Relaxed point defects in CdSiTe3 (I-42d)

Each is one defect in a periodic cell, named by the atoms that it adds and removes. Nearby atoms may have rearranged, and its site needn't be the most stable one. Unless it was free, the lattice is the bulk crystal's, which may come from another functional.

One Te vacancy (Cd16Si16Te47, charge +2), loosely relaxed in r2SCAN+rVV10:
79
Lattice="0 12.9062 0 12.9062 0 0 3.2266 3.2266 -16.0349" pbc="T T T"
Cd 9.721 9.636 -15.997
Cd 6.607 12.812 -15.963
Cd 12.834 12.852 -16.01
Cd 9.712 16.04 -15.962
Cd 12.912 6.456 -15.86
Cd 16.095 9.647 -15.892
Te 14.563 14.527 -14.527
Te 4.83 11.381 -14.359
Te 11.269 4.83 -14.308
Te 8.056 7.998 -14.303
Te 11.305 11.278 -14.302
Te 8.098 14.437 -14.299
Te 14.224 8.312 -14.192
Si 3.287 13.041 -13.279
Si 9.658 6.387 -13.177
Si 9.699 12.859 -13.178
Te 14.848 4.759 -12.535
Si 2.472 7.178 -12.24
Te 4.761 8.19 -12.089
Te 4.855 14.682 -12.141
Te 8.072 4.782 -12.033
Te 8.097 11.264 -12.012
Te 14.656 11.49 -11.967
Te 11.25 14.483 -11.988
Te 11.177 8.009 -11.948
Si 3.283 3.309 -10.872
Si 9.657 3.188 -10.827
Si 9.614 9.637 -10.798
Si 3.426 9.963 -10.837
Te 14.675 8.242 -9.825
Te 11.272 11.228 -9.761
Te 11.26 4.763 -9.691
Te 4.853 4.897 -9.722
Te 8.006 8.079 -9.661
Te 8.051 14.549 -9.664
Te 14.568 14.665 -9.73
Te 4.952 11.425 -9.545
Cd 9.695 12.895 -8.058
Cd 12.873 3.2 -8.033
Cd 6.422 3.255 -8.047
Cd 3.259 6.429 -7.976
Cd 9.634 6.405 -8.036
Cd 6.477 9.668 -7.953
Cd 12.749 9.696 -8.016
Cd 3.171 13.003 -7.986
Te 11.378 1.523 -6.351
Te 4.912 1.622 -6.351
Te 1.537 4.838 -6.393
Te 11.303 8.01 -6.371
Te 1.584 11.225 -6.407
Te 7.965 4.849 -6.344
Te 4.857 8.075 -6.313
Te 8.116 11.278 -6.346
Si 6.515 12.902 -5.279
Si 6.417 6.445 -5.165
Si 12.875 6.413 -5.211
Si 12.944 12.834 -5.204
Te 8.089 1.592 -4.089
Te 4.924 11.317 -4.112
Te 1.636 1.501 -4.021
Te 11.267 4.845 -4.024
Te 4.779 4.863 -4.004
Te 1.553 7.974 -3.994
Te 8.051 7.984 -3.956
Te 11.322 11.358 -3.829
Si 3.317 12.862 -2.911
Si 3.163 6.419 -2.788
Si 9.668 6.4 -2.789
Si 9.637 13.007 -2.785
Te 1.94 11.099 -1.801
Te 4.922 1.474 -1.71
Te 4.813 7.959 -1.66
Te 8.129 11.312 -1.677
Te 11.229 1.693 -1.621
Te 1.588 4.801 -1.603
Te 8.135 4.775 -1.614
Te 11.222 7.988 -1.596
Cd 12.483 12.188 -0.914
Cd 3.651 3.461 -0.355

One Te vacancy (Cd16Si16Te47), loosely relaxed in r2SCAN+rVV10:
79
Lattice="0 12.9062 0 12.9062 0 0 3.2266 3.2266 -16.0349" pbc="T T T"
Cd 9.654 3.36 -15.993
Cd 9.631 9.606 -16.028
Cd 6.557 12.885 -15.997
Cd 12.781 12.862 -16.022
Cd 13 6.55 -15.857
Cd 5.723 6.277 -15.33
Te 8.046 7.84 -14.452
Te 4.806 11.367 -14.461
Te 8.159 14.441 -14.363
Te 14.486 14.459 -14.428
Te 11.353 4.889 -14.306
Te 14.707 8.089 -14.304
Te 11.263 11.251 -14.348
Si 3.751 6.586 -13.559
Si 3.268 12.947 -13.278
Si 9.686 6.424 -13.202
Si 9.688 12.841 -13.184
Te 14.998 4.921 -12.468
Te 4.906 14.577 -12.195
Te 8.104 4.812 -12.039
Te 11.24 8.046 -12.021
Te 4.966 8.237 -12.003
Te 8.091 11.241 -12.021
Te 14.619 11.363 -12.028
Te 11.252 14.473 -12.007
Si 3.392 3.327 -10.995
Si 3.279 9.72 -10.851
Si 9.677 3.195 -10.84
Si 9.669 9.647 -10.82
Te 14.609 14.722 -9.852
Te 14.567 8.106 -9.765
Te 11.299 4.776 -9.722
Te 4.904 4.876 -9.71
Te 11.286 11.196 -9.662
Te 8.076 14.559 -9.657
Te 8.093 8.108 -9.604
Te 4.82 11.283 -9.607
Cd 12.944 3.209 -8.081
Cd 3.141 12.992 -8.088
Cd 6.441 3.253 -8.035
Cd 9.73 6.436 -7.997
Cd 3.229 6.475 -8.046
Cd 12.97 9.632 -8.04
Cd 6.444 9.684 -7.966
Cd 9.679 12.871 -8.021
Te 4.835 1.647 -6.395
Te 11.353 1.602 -6.393
Te 1.587 4.82 -6.396
Te 8.004 4.86 -6.357
Te 1.553 11.34 -6.365
Te 11.402 8.04 -6.343
Te 4.862 8.054 -6.315
Te 7.98 11.353 -6.302
Si 6.421 6.429 -5.177
Si 12.93 6.394 -5.2
Si 12.897 12.93 -5.187
Si 6.405 12.991 -5.204
Te 7.946 1.673 -3.955
Te 11.291 4.861 -4.007
Te 1.636 7.918 -3.979
Te 8.05 7.998 -4.01
Te 1.556 1.596 -3.949
Te 4.867 4.823 -3.945
Te 11.234 11.422 -3.916
Te 4.841 11.463 -3.937
Si 9.677 6.446 -2.828
Si 9.571 13.024 -2.789
Si 3.239 6.364 -2.739
Si 3.19 12.981 -2.735
Te 1.796 11.1 -1.819
Te 4.819 8.017 -1.672
Te 11.186 8.132 -1.722
Te 11.195 1.66 -1.616
Te 8.188 4.833 -1.594
Te 8.056 11.388 -1.617
Te 1.689 4.806 -1.511
Te 4.335 1.664 -1.152
Cd 12.469 12.245 -0.699
Cd 12.833 6.522 -0.11

One Te vacancy (Cd16Si16Te47, charge -2), relaxed in r2SCAN+rVV10:
79
Lattice="0 12.9062 0 12.9062 0 0 3.2266 3.2266 -16.0349" pbc="T T T"
Cd 3.23 3.243 -16.017
Cd 6.507 6.531 -15.983
Cd 9.595 9.618 -15.99
Cd 6.519 12.946 -15.953
Cd 9.734 3.289 -15.94
Cd 12.762 6.359 -15.909
Te 11.265 11.344 -14.466
Te 4.872 4.896 -14.368
Te 14.544 7.978 -14.414
Te 4.823 11.352 -14.369
Te 14.525 14.49 -14.364
Te 8.075 8.019 -14.311
Te 8.125 14.517 -14.285
Te 11.188 4.889 -14.18
Si 3.245 6.448 -13.228
Si 3.213 12.914 -13.217
Si 9.765 12.91 -13.187
Si 9.473 6.35 -12.751
Te 11.297 8.191 -12.154
Te 14.587 4.846 -12.022
Te 4.78 8.09 -12.04
Te 8.174 11.293 -12.021
Te 14.551 11.303 -12.014
Te 4.793 14.511 -12.025
Te 11.318 14.376 -11.907
Si 9.502 3.322 -11.31
Si 9.752 9.658 -10.862
Si 3.26 3.249 -10.83
Si 3.208 9.678 -10.826
Te 11.2 4.793 -9.875
Te 8.106 8.066 -9.756
Te 4.886 4.798 -9.686
Te 14.521 8.097 -9.68
Te 4.834 11.233 -9.684
Te 8.085 14.573 -9.746
Te 11.255 11.223 -9.59
Te 14.557 14.625 -9.646
Cd 6.513 3.151 -8.072
Cd 12.769 3.324 -8.146
Cd 9.729 6.385 -8.123
Cd 6.516 9.644 -8.087
Cd 9.596 12.963 -8.071
Cd 3.236 6.438 -8.036
Cd 12.9 9.646 -8.009
Cd 3.24 12.916 -8.025
Te 4.9 1.606 -6.354
Te 11.356 1.604 -6.408
Te 1.518 4.834 -6.409
Te 8.009 4.858 -6.394
Te 11.317 8.018 -6.374
Te 4.918 8.056 -6.395
Te 1.564 11.307 -6.366
Te 8.009 11.288 -6.363
Si 6.463 6.448 -5.22
Si 12.892 6.438 -5.216
Si 6.448 12.891 -5.21
Si 12.902 12.922 -5.228
Te 1.605 1.554 -3.996
Te 8.061 1.561 -4.027
Te 4.83 4.903 -4.022
Te 11.296 4.875 -3.988
Te 1.604 8.006 -4.032
Te 8.064 8.002 -3.993
Te 4.835 11.344 -3.997
Te 11.301 11.36 -4.011
Si 9.674 6.432 -2.792
Si 3.225 6.473 -2.813
Si 3.231 12.911 -2.788
Si 9.68 12.922 -2.812
Te 1.676 4.849 -1.675
Te 4.778 8.074 -1.65
Te 11.236 8.059 -1.662
Te 8.109 11.339 -1.652
Te 4.78 1.596 -1.619
Te 11.196 1.62 -1.606
Te 8.121 4.84 -1.622
Te 1.686 11.298 -1.615
Cd 0.007 6.448 -0.01
Cd 9.677 9.711 -0.003

One Te vacancy (Cd16Si16Te47, charge -1, atomic moments summing to 0.6 μB), relaxed in r2SCAN+rVV10:
79
Lattice="0 12.9062 0 12.9062 0 0 3.2266 3.2266 -16.0349" pbc="T T T"
Cd 9.714 3.237 -16.018
Cd 12.844 6.414 -15.991
Cd 6.496 6.464 -15.992
Cd 12.88 12.911 -16.008
Cd 6.493 12.96 -15.966
Cd 9.6 9.547 -15.876
Te 4.85 4.866 -14.372
Te 14.54 7.99 -14.397
Te 4.815 11.37 -14.368
Te 11.234 11.353 -14.371
Te 14.512 14.486 -14.364
Te 11.313 4.808 -14.314
Te 8.098 14.547 -14.293
Te 8.112 7.82 -14.211
Si 3.244 6.441 -13.234
Si 3.198 12.914 -13.208
Si 9.709 12.953 -13.155
Si 9.643 6.145 -12.856
Te 11.263 8.071 -12.111
Te 14.589 4.842 -12.026
Te 4.773 8.091 -12.047
Te 8.127 11.294 -12.019
Te 14.534 11.302 -12.011
Te 4.785 14.503 -12.011
Te 11.285 14.506 -11.943
Si 9.658 3.538 -11.209
Si 9.696 9.624 -10.882
Si 3.257 3.25 -10.824
Si 3.191 9.67 -10.835
Te 8.089 8.022 -9.751
Te 8.125 14.771 -9.844
Te 4.869 4.822 -9.691
Te 11.325 4.876 -9.743
Te 14.507 8.093 -9.681
Te 4.818 11.211 -9.686
Te 11.233 11.21 -9.669
Te 14.549 14.616 -9.658
Cd 9.598 13.03 -8.183
Cd 6.5 3.204 -8.069
Cd 12.844 3.273 -8.059
Cd 6.493 9.622 -8.086
Cd 9.726 6.437 -8.035
Cd 3.229 6.455 -8.022
Cd 12.889 9.669 -8.027
Cd 3.24 12.911 -8.036
Te 8.028 11.335 -6.462
Te 4.913 1.607 -6.386
Te 11.329 1.593 -6.409
Te 1.542 4.858 -6.363
Te 8.02 4.857 -6.366
Te 4.908 8.061 -6.37
Te 1.558 11.309 -6.382
Te 11.342 8.059 -6.328
Si 6.458 6.45 -5.205
Si 12.905 6.457 -5.176
Si 6.459 12.887 -5.243
Si 12.895 12.915 -5.236
Te 8.061 1.544 -4.03
Te 1.605 1.559 -4.021
Te 4.837 4.899 -4.003
Te 11.293 4.888 -3.977
Te 1.617 8.017 -3.973
Te 8.057 8.008 -3.991
Te 4.838 11.335 -4.036
Te 11.294 11.348 -4.025
Si 9.664 6.444 -2.781
Si 3.24 6.462 -2.776
Si 3.237 12.91 -2.827
Si 9.673 12.896 -2.82
Te 4.794 1.595 -1.661
Te 1.691 11.299 -1.654
Te 8.106 11.286 -1.679
Te 11.217 1.596 -1.646
Te 1.687 4.837 -1.638
Te 8.095 4.848 -1.621
Te 4.8 8.017 -1.551
Te 11.223 8.059 -1.636
Cd 0.009 6.453 0.001
Cd 12.904 12.896 -0.004

One Te vacancy (Cd16Si16Te47, charge +1, atomic moments summing to 0.5 μB), loosely relaxed in r2SCAN+rVV10:
79
Lattice="0 12.9062 0 12.9062 0 0 3.2266 3.2266 -16.0349" pbc="T T T"
Cd 3.247 3.248 -16.01
Cd 16.103 9.695 -16.031
Cd 6.438 12.957 -15.999
Cd 12.869 6.374 -15.949
Te 11.273 11.322 -14.451
Te 14.528 7.986 -14.365
Te 8.008 8.113 -14.398
Te 4.811 11.354 -14.372
Te 14.533 14.48 -14.386
Te 4.883 4.89 -14.332
Te 8.091 14.512 -14.323
Te 11.097 4.843 -14.205
Si 10.082 7.026 -13.747
Si 9.716 12.895 -13.251
Si 3.25 6.452 -13.206
Si 3.208 12.912 -13.208
Te 8.131 11.305 -12.061
Te 11.401 14.426 -12.126
Te 14.59 4.851 -12.012
Te 4.79 8.087 -12.02
Te 11.377 8.195 -12.026
Te 14.549 11.313 -12.001
Te 4.785 14.523 -12.032
Si 3.254 3.245 -10.819
Si 3.221 9.704 -10.827
Si 9.682 9.75 -10.817
Si 10.336 2.39 -9.99
Te 11.092 4.814 -9.881
Te 4.898 4.789 -9.694
Te 8.121 8.081 -9.75
Te 14.546 8.126 -9.659
Te 4.838 11.253 -9.675
Te 7.989 14.456 -9.746
Te 14.527 14.633 -9.661
Te 11.262 11.274 -9.609
Cd 12.834 3.379 -8.118
Cd 6.465 9.638 -8.06
Cd 6.494 3.193 -8.017
Cd 3.248 6.42 -8.031
Cd 9.679 6.423 -7.993
Cd 12.918 9.678 -7.988
Cd 3.209 12.919 -8.026
Cd 9.551 12.846 -7.926
Te 4.891 1.595 -6.362
Te 11.334 1.627 -6.419
Te 1.529 4.86 -6.377
Te 4.894 8.04 -6.374
Te 11.314 8.061 -6.355
Te 8.02 4.825 -6.338
Te 7.972 11.204 -6.273
Te 1.554 11.333 -6.345
Si 6.437 6.43 -5.207
Si 12.878 6.458 -5.205
Si 6.425 12.883 -5.197
Si 12.882 12.949 -5.223
Te 8.051 1.548 -4.026
Te 1.576 1.599 -4.006
Te 4.809 4.883 -4.014
Te 11.294 4.86 -4.01
Te 1.584 8.027 -4.027
Te 8.051 7.964 -3.977
Te 4.8 11.348 -3.994
Te 11.295 11.362 -4.029
Si 9.67 6.398 -2.8
Si 3.199 6.468 -2.84
Si 3.187 12.926 -2.827
Si 9.666 12.902 -2.828
Te 4.785 1.63 -1.708
Te 1.651 4.875 -1.651
Te 11.232 8.035 -1.691
Te 4.728 8.133 -1.718
Te 1.641 11.321 -1.656
Te 8.113 11.284 -1.677
Te 11.203 1.59 -1.617
Te 8.102 4.794 -1.623
Cd 6.428 6.561 -0.15
Cd 6.389 12.869 -0.089
Cd 3.201 3.199 -0.043
Cd 9.714 9.682 -0.026
